Relaxed structures: Pm-3m Ni3Si(100) on C2/m Y2Si2O7(110)

7 cells of Ni3Si(100) on 3 of Y2Si2O7(110), with [011] along [001]; the film is strained by −1.5% and −3.8% in the plane and +2.5% along its normal. The learned potential PET-MAD placed the film on the substrate, for up to three pairs of terminations. DFT then relaxed up to 6 Å on each side of the interface, with the rest of the substrate held and the rest of the film rigid, and the same atoms of each slab alone.

The interface (84 Ni, 84 O, 52 Si and 24 Y atoms), relaxed in r2SCAN+rVV10:
244
Lattice="4.7177 0 0 -2.0977 16.8168 0 0 0 48" pbc="T T F"
O 4.326 2.728 6.598
O 3.627 8.333 6.598
O 2.928 13.939 6.598
O 2.838 0.401 6.859
O 2.138 6.006 6.859
O 1.439 11.612 6.859
Y 1.137 4.125 7.21
Y 0.437 9.73 7.21
Y -0.262 15.336 7.21
Si 3.5 1.703 7.542
Si 2.801 7.308 7.542
Si 2.102 12.914 7.542
O 2.367 2.684 8.269
O 1.668 8.289 8.269
O 0.969 13.895 8.269
O 4.453 1.182 8.799
O 3.753 6.787 8.799
O 3.054 12.393 8.799
O 0.442 4.527 9.211
O -0.257 10.133 9.211
O -0.957 15.739 9.211
Si 0.263 0.114 9.918
Si -0.436 5.719 9.918
Si -1.135 11.325 9.918
Y 1.892 3.091 10.412
Y 1.193 8.697 10.412
Y 0.493 14.303 10.412
O 3.042 5.031 10.711
O 2.343 10.637 10.711
O 1.643 16.242 10.711
O 1.179 1.02 10.918
O 0.48 6.625 10.918
O -0.219 12.231 10.918
O 3.34 2.363 12.062
O 0.746 4.017 12.092
O 2.641 7.969 12.062
O 0.047 9.623 12.092
O 1.942 13.575 12.062
O -0.652 15.228 12.092
Y 2.62 0.287 12.491
Y 1.921 5.892 12.491
Y 1.222 11.498 12.491
Si 4.264 3.363 12.963
Si 3.565 8.968 12.963
Si 2.866 14.574 12.963
O 3.34 4.506 13.672
O 2.641 10.112 13.672
O 1.942 15.717 13.672
O 0.261 2.48 14.138
O -0.438 8.086 14.138
O -1.137 13.691 14.138
O 1.9 0.454 14.604
O 1.201 6.06 14.604
O 0.502 11.666 14.604
Si 0.976 1.598 15.313
Si 0.277 7.204 15.313
Si -0.423 12.809 15.313
Y 2.62 4.674 15.786
Y 1.921 10.28 15.786
Y 1.222 15.885 15.786
O 4.494 0.944 16.184
O 1.9 2.597 16.214
O 3.795 6.549 16.184
O 1.201 8.203 16.214
O 3.095 12.155 16.184
O 0.502 13.809 16.214
O 4.039 3.926 17.446
O 3.34 9.532 17.446
O 2.641 15.137 17.446
O 1.445 5.58 17.475
O 0.746 11.185 17.475
O 0.047 16.791 17.475
Y 3.319 1.849 17.874
Y 2.62 7.455 17.874
Y 1.921 13.06 17.874
Si 0.246 4.925 18.347
Si -0.453 10.531 18.347
Si -1.153 16.136 18.347
O 0.021 0.463 19.055
O -0.678 6.069 19.055
O -1.378 11.675 19.055
O 0.96 4.043 19.521
O 0.261 9.649 19.521
O -0.438 15.254 19.521
O 2.599 2.017 19.988
O 1.9 7.623 19.988
O 1.201 13.228 19.988
Si 1.675 3.161 20.696
Si 0.976 8.766 20.696
Si 0.277 14.372 20.696
Y 4.019 0.631 21.169
Y 3.319 6.237 21.169
Y 2.62 11.842 21.169
O 0.475 2.506 21.568
O 2.599 4.16 21.597
O -0.224 8.112 21.568
O 1.9 9.765 21.597
O -0.923 13.717 21.568
O 1.201 15.371 21.597
O -1.383 16.733 22.732
O 0.02 5.498 22.796
O -0.684 11.118 22.782
O 2.882 1.514 22.922
O 2.181 7.105 22.915
O 1.456 12.788 22.874
Y 3.352 9.016 23.244
Y 4.045 3.413 23.258
Y 2.668 14.652 23.26
Si 1.638 0.837 23.706
Si 0.954 6.444 23.744
Si 0.25 12.089 23.702
O 0.777 1.999 24.465
O 0.082 7.617 24.465
O -0.641 13.213 24.481
O 0.971 11.065 24.751
O 0.093 16.54 24.77
O 1.56 5.404 24.866
O 3.434 3.651 25.42
O 2.704 9.195 25.363
O 2.101 15.009 25.419
Si 1.756 10.368 25.987
Si 0.975 16.02 26.043
Si 2.452 4.777 26.084
Y 0.093 2.333 26.561
Y -0.633 7.951 26.564
Y -1.428 13.517 26.576
O 3.666 0.493 26.816
O 3.313 5.924 26.811
O 2.659 11.424 26.8
O 0.65 9.678 26.932
O 0.021 15.112 26.976
O 1.439 4.053 27.135
Ni 2.84 10.639 28.713
Ni 3.552 1.028 28.838
Ni 3.385 5.919 28.799
Ni 0.505 10.273 28.773
Ni 1.708 2.943 28.916
Ni 1.015 5.307 28.87
Ni -0.22 14.951 28.873
Ni 1.189 0.511 29.04
Ni 4.044 3.441 29.137
Ni 1.606 7.959 29.081
Ni 1.75 12.896 29.13
Ni 2.127 15.441 29.074
Ni -0.776 8.235 29.225
Ni -0.574 12.598 29.168
Ni 0.335 1.978 30.712
Si 2.7 2.021 30.742
Ni 2.68 4.553 30.706
Ni 0.331 6.684 30.695
Ni 2.676 9.431 30.748
Ni 0.587 16.413 30.727
Si 2.691 6.885 30.781
Ni 0.662 11.46 30.789
Si 2.962 11.681 30.845
Si 0.678 14.02 30.79
Ni -1.638 14.091 30.752
Si 0.373 4.391 30.871
Si 0.413 9.186 30.851
Si -1.772 16.441 30.912
Ni 1.535 0.843 32.544
Ni 1.532 3.234 32.522
Ni 3.877 3.208 32.507
Ni -0.794 8.013 32.482
Ni 1.57 8.034 32.52
Ni -0.564 12.838 32.531
Ni 1.788 12.828 32.525
Ni 1.765 15.223 32.548
Ni 3.88 0.816 32.553
Ni 1.568 5.64 32.568
Ni 3.921 5.614 32.575
Ni -0.686 10.424 32.565
Ni -0.583 15.25 32.59
Ni 1.675 10.431 32.66
Ni 0.361 2.023 34.335
Si 2.72 2.023 34.335
Si 0.399 4.425 34.335
Ni 2.757 4.425 34.335
Ni 0.436 6.827 34.335
Si 2.795 6.827 34.335
Si 0.473 9.23 34.335
Ni 2.832 9.23 34.335
Ni 0.511 11.632 34.335
Si 2.869 11.632 34.335
Si 0.548 14.035 34.335
Ni 2.907 14.035 34.335
Si -1.774 16.437 34.335
Ni 0.585 16.437 34.335
Ni 1.522 0.822 36.108
Ni 3.881 0.822 36.108
Ni 1.559 3.224 36.108
Ni 3.918 3.224 36.108
Ni 1.597 5.626 36.108
Ni 3.956 5.626 36.108
Ni -0.725 8.029 36.108
Ni 1.634 8.029 36.108
Ni -0.687 10.431 36.108
Ni 1.671 10.431 36.108
Ni -0.65 12.834 36.108
Ni 1.709 12.834 36.108
Ni -0.613 15.236 36.108
Ni 1.746 15.236 36.108
Ni 0.362 2.023 37.871
Si 2.723 2.024 37.862
Si 0.401 4.426 37.862
Ni 2.758 4.426 37.871
Ni 0.437 6.828 37.871
Si 2.798 6.829 37.862
Si 0.476 9.231 37.862
Ni 2.833 9.231 37.871
Ni 0.511 11.633 37.871
Si 2.872 11.634 37.862
Si 0.551 14.036 37.862
Ni 2.907 14.035 37.871
Si -1.771 16.439 37.862
Ni 0.586 16.438 37.871
Ni 1.522 0.824 39.647
Ni 3.881 0.822 39.641
Ni 1.56 3.225 39.641
Ni 3.919 3.226 39.647
Ni 1.597 5.628 39.647
Ni 3.956 5.627 39.641
Ni -0.724 8.031 39.647
Ni 1.634 8.03 39.641
Ni -0.687 10.432 39.641
Ni 1.672 10.433 39.647
Ni -0.65 12.836 39.647
Ni 1.709 12.835 39.641
Ni -0.612 15.237 39.641
Ni 1.746 15.238 39.647
Si 2.724 2.025 41.308
Si 0.402 4.427 41.308
Si 2.798 6.83 41.308
Si 0.477 9.232 41.308
Si 2.873 11.634 41.308
Si 0.551 14.037 41.308
Si -1.77 16.439 41.308
Ni 0.363 2.025 41.449
Ni 2.76 4.427 41.449
Ni 0.438 6.829 41.449
Ni 2.834 9.232 41.449
Ni 0.513 11.634 41.449
Ni 2.909 14.037 41.449
Ni 0.587 16.439 41.449

The strained slab of Pm-3m Ni3Si(100) alone (84 Ni and 28 Si atoms), relaxed in r2SCAN+rVV10:
112
Lattice="4.7177 0 0 -2.0977 16.8168 0 0 0 25.6" pbc="T T F"
Ni 2.001 3.014 6.55
Ni -0.374 3.533 6.549
Ni -0.242 13.042 6.544
Ni 1.279 0.785 6.571
Ni 3.639 1.064 6.626
Ni 1.306 5.348 6.57
Ni 3.669 5.937 6.577
Ni 1.955 7.718 6.568
Ni -0.399 8.338 6.553
Ni 1.369 10.122 6.561
Ni -0.984 10.714 6.583
Ni 2.094 12.522 6.567
Ni 1.489 15.003 6.617
Ni -0.866 15.299 6.589
Ni 0.38 2.07 8.319
Ni 2.79 4.433 8.301
Ni 0.438 6.843 8.297
Ni 2.832 9.22 8.297
Ni 0.531 11.627 8.304
Ni 2.915 13.988 8.314
Si -1.924 16.444 8.285
Ni 0.482 16.447 8.288
Si 2.721 2.025 8.446
Si 0.419 4.447 8.441
Si 0.472 9.236 8.43
Si 0.542 14.038 8.423
Si 2.796 6.825 8.451
Si 2.881 11.617 8.461
Ni 1.502 0.826 10.125
Ni 3.871 0.812 10.109
Ni 1.556 3.242 10.136
Ni 3.912 3.217 10.133
Ni 1.614 5.645 10.124
Ni 3.975 5.616 10.134
Ni -0.744 8.018 10.127
Ni 1.613 8.046 10.13
Ni -0.673 10.416 10.13
Ni 1.686 10.441 10.129
Ni -0.652 12.827 10.133
Ni 1.7 12.844 10.136
Ni -0.648 15.246 10.117
Ni 1.721 15.242 10.098
Ni 0.355 2.025 11.908
Si 2.714 2.025 11.908
Si 0.392 4.428 11.908
Ni 2.751 4.428 11.908
Ni 0.43 6.83 11.908
Si 2.788 6.83 11.908
Si 0.467 9.232 11.908
Ni 2.826 9.232 11.908
Ni 0.504 11.635 11.908
Si 2.863 11.635 11.908
Si 0.542 14.037 11.908
Ni 2.901 14.037 11.908
Si -1.78 16.439 11.908
Ni 0.579 16.439 11.908
Ni 1.516 0.824 13.681
Ni 3.875 0.824 13.681
Ni 1.553 3.226 13.681
Ni 3.912 3.226 13.681
Ni 1.59 5.629 13.681
Ni 3.949 5.629 13.681
Ni -0.731 8.031 13.681
Ni 1.628 8.031 13.681
Ni -0.694 10.434 13.681
Ni 1.665 10.434 13.681
Ni -0.657 12.836 13.681
Ni 1.702 12.836 13.681
Ni -0.619 15.238 13.681
Ni 1.74 15.238 13.681
Ni 0.356 2.026 15.444
Si 2.717 2.026 15.435
Si 0.395 4.429 15.435
Ni 2.752 4.428 15.444
Ni 0.43 6.831 15.444
Si 2.791 6.831 15.435
Si 0.47 9.234 15.435
Ni 2.826 9.233 15.444
Ni 0.505 11.635 15.444
Si 2.866 11.636 15.435
Si 0.544 14.038 15.435
Ni 2.901 14.038 15.444
Si -1.777 16.441 15.435
Ni 0.58 16.44 15.444
Ni 1.516 0.826 17.22
Ni 3.875 0.825 17.214
Ni 1.554 3.227 17.214
Ni 3.912 3.228 17.22
Ni 1.591 5.631 17.22
Ni 3.95 5.63 17.214
Ni -0.731 8.033 17.22
Ni 1.628 8.032 17.214
Ni -0.693 10.434 17.214
Ni 1.665 10.436 17.22
Ni -0.656 12.838 17.22
Ni 1.703 12.837 17.214
Ni -0.619 15.239 17.214
Ni 1.74 15.241 17.22
Si 2.717 2.027 18.881
Si 0.396 4.429 18.881
Si 2.792 6.832 18.881
Si 0.47 9.234 18.881
Si 2.866 11.637 18.881
Si 0.545 14.039 18.881
Si -1.777 16.442 18.881
Ni 0.357 2.027 19.022
Ni 2.753 4.429 19.022
Ni 0.432 6.832 19.022
Ni 2.828 9.234 19.022
Ni 0.506 11.637 19.022
Ni 2.903 14.039 19.022
Ni 0.581 16.441 19.022

The interface (84 Ni, 84 O, 52 Si and 24 Y atoms), relaxed in r2SCAN+rVV10:
244
Lattice="4.7177 0 0 -2.0977 16.8168 0 0 0 48" pbc="T T F"
O 4.326 2.728 6.57
O 3.627 8.333 6.57
O 2.928 13.939 6.57
O 2.838 0.401 6.831
O 2.138 6.006 6.831
O 1.439 11.612 6.831
Y 1.137 4.125 7.182
Y 0.437 9.73 7.182
Y -0.262 15.336 7.182
Si 3.5 1.703 7.514
Si 2.801 7.308 7.514
Si 2.102 12.914 7.514
O 2.367 2.684 8.242
O 1.668 8.289 8.242
O 0.969 13.895 8.242
O 4.453 1.182 8.772
O 3.753 6.787 8.772
O 3.054 12.393 8.772
O 0.442 4.527 9.184
O -0.257 10.133 9.184
O -0.957 15.739 9.184
Si 0.263 0.114 9.891
Si -0.436 5.719 9.891
Si -1.135 11.325 9.891
Y 1.892 3.091 10.385
Y 1.193 8.697 10.385
Y 0.493 14.303 10.385
O 3.042 5.031 10.683
O 2.343 10.637 10.683
O 1.643 16.242 10.683
O 1.179 1.02 10.891
O 0.48 6.625 10.891
O -0.219 12.231 10.891
O 3.34 2.363 12.035
O 2.641 7.969 12.035
O 1.942 13.575 12.035
O 0.746 4.017 12.064
O 0.047 9.623 12.064
O -0.652 15.228 12.064
Y 2.62 0.287 12.463
Y 1.921 5.892 12.463
Y 1.222 11.498 12.463
Si 4.264 3.363 12.936
Si 3.565 8.968 12.936
Si 2.866 14.574 12.936
O 3.34 4.506 13.644
O 2.641 10.112 13.644
O 1.942 15.717 13.644
O 0.261 2.48 14.111
O -0.438 8.086 14.111
O -1.137 13.691 14.111
O 1.9 0.454 14.577
O 1.201 6.06 14.577
O 0.502 11.666 14.577
Si 0.976 1.598 15.285
Si 0.277 7.204 15.285
Si -0.423 12.809 15.285
Y 2.62 4.674 15.758
Y 1.921 10.28 15.758
Y 1.222 15.885 15.758
O 4.494 0.944 16.157
O 1.9 2.597 16.186
O 3.795 6.549 16.157
O 1.201 8.203 16.186
O 3.095 12.155 16.157
O 0.502 13.809 16.186
O 4.039 3.926 17.419
O 1.445 5.58 17.448
O 3.34 9.532 17.419
O 0.746 11.185 17.448
O 2.641 15.137 17.419
O 0.047 16.791 17.448
Y 3.319 1.849 17.847
Y 2.62 7.455 17.847
Y 1.921 13.06 17.847
Si 0.246 4.925 18.319
Si -0.453 10.531 18.319
Si -1.153 16.136 18.319
O 0.021 0.463 19.028
O -0.678 6.069 19.028
O -1.378 11.675 19.028
O 0.96 4.043 19.494
O 0.261 9.649 19.494
O -0.438 15.254 19.494
O 2.599 2.017 19.96
O 1.9 7.623 19.96
O 1.201 13.228 19.96
Si 1.675 3.161 20.669
Si 0.976 8.766 20.669
Si 0.277 14.372 20.669
Y 4.019 0.631 21.142
Y 3.319 6.237 21.142
Y 2.62 11.842 21.142
O 0.475 2.506 21.54
O -0.224 8.112 21.54
O -0.923 13.717 21.54
O 2.599 4.16 21.57
O 1.9 9.765 21.57
O 1.201 15.371 21.57
O 0.006 5.507 22.645
O -0.653 11.09 22.726
O -1.349 16.719 22.817
O 2.876 1.532 22.936
O 2.175 7.122 22.881
O 1.494 12.718 22.856
Y 3.338 9.025 23.221
Y 2.669 14.628 23.188
Y 4.047 3.441 23.28
Si 0.917 6.43 23.626
Si 0.281 12.03 23.675
Si 1.664 0.853 23.79
O 0.058 7.584 24.396
O -0.598 13.193 24.397
O 0.732 2.002 24.499
O 1.419 5.269 24.65
O 0.913 11.009 24.788
O 0.251 16.691 24.938
O 2.171 14.869 25.288
O 2.834 9.341 25.386
O 3.279 3.739 25.474
Si 2.181 4.838 26.038
Si 1.763 10.391 26.044
Si 1.186 15.929 26.059
Y -0.609 7.891 26.474
Y -1.273 13.52 26.457
Y -0.116 2.326 26.568
O 2.78 6.187 26.718
O 2.507 11.587 26.84
O 4.229 0.145 26.854
O 1.047 4.159 26.969
O 0.748 9.53 26.954
O 0.287 14.936 26.983
Ni 0.485 4.523 28.932
Ni 2.78 6.803 28.93
Ni 0.455 9.385 28.926
Ni 2.789 11.698 28.908
Ni 0.452 14.198 28.925
Ni -1.957 16.602 28.945
Ni 2.703 2.11 29.125
Si 2.835 4.417 29.317
Si 0.426 6.908 29.283
Si 2.834 9.266 29.278
Si 0.416 11.798 29.269
Si 2.791 14.165 29.33
Si 0.354 2.12 29.418
Si 0.43 16.638 29.352
Ni 1.623 8.119 30.836
Ni -0.732 10.536 30.844
Ni 1.627 10.535 30.839
Ni 1.553 3.342 30.946
Ni 1.611 5.714 30.878
Ni 3.966 5.711 30.862
Ni -0.733 8.114 30.862
Ni 1.615 12.94 30.855
Ni -0.739 12.951 30.865
Ni -0.725 15.36 30.856
Ni 1.627 15.359 30.886
Ni 1.449 0.926 31.003
Ni 3.818 0.918 30.968
Ni 3.922 3.325 30.977
Ni 2.775 6.951 32.641
Ni 0.436 9.325 32.627
Ni 2.816 11.739 32.63
Ni 0.469 14.125 32.643
Ni 2.678 2.136 32.693
Si 2.728 4.546 32.743
Ni 0.374 4.556 32.676
Si 0.416 6.921 32.719
Si 2.79 9.345 32.717
Si 0.459 11.721 32.723
Si 2.832 14.142 32.723
Ni -1.835 16.505 32.683
Si 0.318 2.128 32.773
Si 0.529 16.531 32.754
Ni 1.476 0.926 34.453
Ni 3.835 0.926 34.453
Ni 1.514 3.328 34.453
Ni 3.873 3.328 34.453
Ni 1.551 5.73 34.453
Ni 3.91 5.73 34.453
Ni -0.77 8.133 34.453
Ni 1.588 8.133 34.453
Ni -0.733 10.535 34.453
Ni 1.626 10.535 34.453
Ni -0.696 12.938 34.453
Ni 1.663 12.938 34.453
Ni -0.658 15.34 34.453
Ni 1.7 15.34 34.453
Si 0.316 2.127 36.226
Ni 2.675 2.127 36.226
Ni 0.353 4.529 36.226
Si 2.712 4.529 36.226
Si 0.39 6.932 36.226
Ni 2.749 6.932 36.226
Ni 0.428 9.334 36.226
Si 2.787 9.334 36.226
Si 0.465 11.736 36.226
Ni 2.824 11.736 36.226
Ni 0.502 14.139 36.226
Si 2.861 14.139 36.226
Ni -1.819 16.541 36.226
Si 0.54 16.541 36.226
Ni 1.476 0.926 37.985
Ni 3.834 0.926 37.985
Ni 1.513 3.329 37.985
Ni 3.872 3.329 37.985
Ni 1.55 5.731 37.985
Ni 3.909 5.731 37.985
Ni -0.771 8.133 37.985
Ni 1.587 8.134 37.985
Ni -0.734 10.536 37.985
Ni 1.625 10.536 37.985
Ni -0.697 12.938 37.985
Ni 1.662 12.939 37.985
Ni -0.66 15.341 37.985
Ni 1.699 15.341 37.985
Ni 2.674 2.128 39.739
Ni 0.352 4.531 39.739
Ni 2.748 6.933 39.739
Ni 0.427 9.335 39.739
Ni 2.823 11.738 39.739
Ni 0.501 14.14 39.739
Ni -1.82 16.543 39.739
Si 0.317 2.129 39.776
Si 2.713 4.532 39.776
Si 0.392 6.934 39.776
Si 2.788 9.336 39.776
Si 0.466 11.739 39.776
Si 2.863 14.141 39.776
Si 0.541 16.544 39.776
Ni 1.477 0.927 41.433
Ni 3.835 0.928 41.446
Ni 1.513 3.331 41.446
Ni 3.873 3.329 41.433
Ni 1.551 5.732 41.433
Ni 3.909 5.733 41.446
Ni -0.77 8.134 41.433
Ni 1.588 8.136 41.446
Ni -0.734 10.538 41.446
Ni 1.626 10.537 41.433
Ni -0.695 12.939 41.433
Ni 1.663 12.94 41.446
Ni -0.659 15.343 41.446
Ni 1.701 15.342 41.433

The strained slab of Pm-3m Ni3Si(100) alone (84 Ni and 28 Si atoms), relaxed in r2SCAN+rVV10:
112
Lattice="4.7177 0 0 -2.0977 16.8168 0 0 0 25.6" pbc="T T F"
Ni 2.674 2.123 6.577
Ni 0.353 4.525 6.577
Ni 2.749 6.927 6.577
Ni 0.427 9.33 6.577
Ni 2.824 11.732 6.577
Ni 0.502 14.135 6.577
Ni -1.819 16.537 6.577
Si 0.316 2.123 6.773
Si 2.712 4.525 6.773
Si 0.39 6.927 6.773
Si 2.786 9.33 6.773
Si 0.465 11.732 6.773
Si 2.861 14.135 6.773
Si 0.539 16.537 6.773
Ni 1.476 0.921 8.418
Ni 3.835 0.921 8.407
Ni 1.514 3.324 8.407
Ni 3.872 3.324 8.418
Ni 1.551 5.726 8.418
Ni 3.91 5.726 8.407
Ni -0.771 8.129 8.418
Ni 1.588 8.129 8.407
Ni -0.733 10.531 8.407
Ni 1.625 10.531 8.418
Ni -0.696 12.933 8.418
Ni 1.663 12.933 8.407
Ni -0.659 15.336 8.407
Ni 1.7 15.336 8.418
Si 0.315 2.122 10.24
Ni 2.674 2.122 10.183
Ni 0.353 4.525 10.183
Si 2.712 4.525 10.24
Si 0.39 6.927 10.24
Ni 2.749 6.927 10.183
Ni 0.427 9.33 10.183
Si 2.786 9.33 10.24
Si 0.465 11.732 10.24
Ni 2.823 11.732 10.183
Ni 0.502 14.134 10.183
Si 2.861 14.134 10.24
Ni -1.82 16.537 10.183
Si 0.539 16.537 10.24
Ni 1.476 0.921 11.975
Ni 3.835 0.921 11.975
Ni 1.513 3.324 11.975
Ni 3.872 3.324 11.975
Ni 1.551 5.726 11.975
Ni 3.91 5.726 11.975
Ni -0.771 8.128 11.975
Ni 1.588 8.128 11.975
Ni -0.734 10.531 11.975
Ni 1.625 10.531 11.975
Ni -0.696 12.933 11.975
Ni 1.663 12.933 11.975
Ni -0.659 15.335 11.975
Ni 1.7 15.335 11.975
Si 0.315 2.122 13.747
Ni 2.674 2.122 13.747
Ni 0.353 4.525 13.747
Si 2.712 4.525 13.747
Si 0.39 6.927 13.747
Ni 2.749 6.927 13.747
Ni 0.427 9.329 13.747
Si 2.786 9.329 13.747
Si 0.465 11.732 13.747
Ni 2.823 11.732 13.747
Ni 0.502 14.134 13.747
Si 2.861 14.134 13.747
Ni -1.82 16.537 13.747
Si 0.539 16.537 13.747
Ni 1.475 0.922 15.506
Ni 3.834 0.922 15.506
Ni 1.512 3.325 15.506
Ni 3.871 3.324 15.506
Ni 1.55 5.727 15.506
Ni 3.908 5.727 15.506
Ni -0.772 8.129 15.506
Ni 1.587 8.129 15.506
Ni -0.735 10.532 15.506
Ni 1.624 10.531 15.506
Ni -0.697 12.934 15.506
Ni 1.661 12.934 15.506
Ni -0.66 15.337 15.506
Ni 1.699 15.336 15.506
Si 0.317 2.125 17.297
Ni 2.673 2.124 17.26
Ni 0.352 4.526 17.26
Si 2.713 4.527 17.297
Si 0.391 6.929 17.297
Ni 2.748 6.929 17.26
Ni 0.426 9.331 17.26
Si 2.788 9.332 17.297
Si 0.466 11.734 17.297
Ni 2.822 11.733 17.26
Ni 0.501 14.136 17.26
Si 2.862 14.137 17.297
Ni -1.821 16.538 17.26
Si 0.541 16.539 17.297
Ni 1.476 0.923 18.955
Ni 3.834 0.924 18.967
Ni 1.513 3.326 18.967
Ni 3.873 3.325 18.955
Ni 1.551 5.728 18.955
Ni 3.909 5.729 18.967
Ni -0.77 8.13 18.955
Ni 1.588 8.131 18.967
Ni -0.734 10.534 18.967
Ni 1.626 10.532 18.955
Ni -0.696 12.935 18.955
Ni 1.662 12.936 18.967
Ni -0.659 15.338 18.967
Ni 1.7 15.337 18.955
